Relaxed structures: Fm-3m BaO(100) on R-3m Ba2NF(10-14)

2 cells of BaO(100) on 1 of Ba2NF(10-14), with [011] along [1-210]; the film is strained by +2.7% and +1.9% in the plane and −1.2% along its normal. The learned potential PET-MAD placed the film on the substrate, for up to three pairs of terminations. DFT then relaxed up to 6 Å on each side of the interface, with the rest of the substrate held and the rest of the film rigid, and the same atoms of each slab alone.

The interface (30 Ba, 8 F, 8 N and 14 O atoms), relaxed in r2SCAN+rVV10:
60
Lattice="3.9768 0 0 0 8.0153 0 0 0 53.76" pbc="T T F"
Ba 0.005 0.511 7.352
F 2.002 6.34 7.539
Ba 3.97 4.147 7.578
N 1.993 2.205 7.7
F 0.005 0.23 10.147
Ba 1.984 2.364 10.242
N 0 4.272 10.262
Ba 1.987 6.12 10.366
F 1.988 2.158 13.145
Ba 0 4.276 13.065
N 1.988 6.165 13.145
Ba 0 0.039 13.226
Ba 1.988 6.249 15.888
N 0 0.123 15.968
Ba 1.988 2.012 16.048
F 0 4.131 15.968
Ba 0 0.207 18.71
N 1.988 2.096 18.791
F 1.988 6.104 18.791
Ba 0 3.985 18.871
Ba 1.988 2.18 21.533
F 0 0.061 21.614
N 0 4.069 21.614
Ba 1.988 5.958 21.694
Ba 3.976 4.129 24.347
N 1.998 6.003 24.419
F 1.997 2.001 24.509
Ba 3.976 7.872 24.528
Ba 1.986 6.07 27.242
F 0.013 3.951 27.323
N 0.014 8.014 27.276
Ba 1.986 1.806 27.354
O 1.994 1.958 30.048
Ba 3.972 7.889 30.04
Ba 0 3.917 30.126
O 1.996 5.863 30.103
Ba 1.989 1.883 32.785
O 3.973 3.911 32.764
Ba 1.996 5.927 32.795
O 3.976 7.933 32.825
O 1.992 1.901 35.514
Ba 0.004 3.904 35.514
O 1.992 5.908 35.514
Ba 0.004 7.912 35.514
Ba 1.992 1.901 38.238
O 0.004 3.904 38.238
Ba 1.992 5.908 38.238
O 0.004 7.912 38.238
O 1.992 1.901 40.962
Ba 0.004 3.904 40.962
O 1.992 5.908 40.962
Ba 0.004 7.912 40.962
Ba 1.996 1.905 43.702
Ba 1.996 5.913 43.702
O 3.967 3.906 43.758
O 3.967 7.914 43.758
O 1.983 1.889 46.261
O 1.983 5.897 46.261
Ba 0.002 3.903 46.379
Ba 0.002 7.911 46.379

The strained slab of Fm-3m BaO(100) alone (14 Ba and 14 O atoms), relaxed in r2SCAN+rVV10:
28
Lattice="3.9768 0 0 0 8.0153 0 0 0 30.24" pbc="T T F"
Ba 0.003 3.914 6.992
Ba 3.969 7.92 6.991
O 1.979 1.736 7.113
O 1.984 5.746 7.112
O 0.001 3.88 9.596
O 3.972 7.888 9.599
Ba 1.987 1.896 9.665
Ba 1.991 5.904 9.666
O 1.993 1.878 12.4
Ba 0.005 3.882 12.4
O 1.993 5.886 12.4
Ba 0.005 7.889 12.4
Ba 1.993 1.878 15.124
O 0.005 3.882 15.124
Ba 1.993 5.886 15.124
O 0.005 7.889 15.124
O 1.993 1.878 17.848
Ba 0.005 3.882 17.848
O 1.993 5.886 17.848
Ba 0.005 7.889 17.848
Ba 1.998 1.882 20.588
O 3.968 3.884 20.644
Ba 1.998 5.89 20.588
O 3.968 7.891 20.644
O 1.984 1.866 23.147
O 1.984 5.874 23.147
Ba 0.003 3.881 23.265
Ba 0.003 7.888 23.265
